Relaxed crystal structures

MnAs2 (Pnnm), relaxed in PBEsol:
{"group": "Pnnm", "cell": {"a": 5.347, "b": 6.035, "c": 2.85}, "sites": [["Mn", "2a", 0, 0, 0], ["As", "4g", 0.1821, 0.3633, 0]]}

Mn3As (Pm-3n), relaxed in r2SCAN:
{"group": "Pm-3n", "cell": {"a": 4.848}, "sites": [["As", "2a", 0, 0, 0], ["Mn", "6c", 0.25, 0, 0.5]]}

MnAs (P213), no spin, relaxed in r2SCAN:
{"group": "P2_13", "cell": {"a": 4.699}, "sites": [["Mn", "4a", 0.1154, 0.1154, 0.1154], ["As", "4a", 0.8285, 0.8285, 0.8285]]}
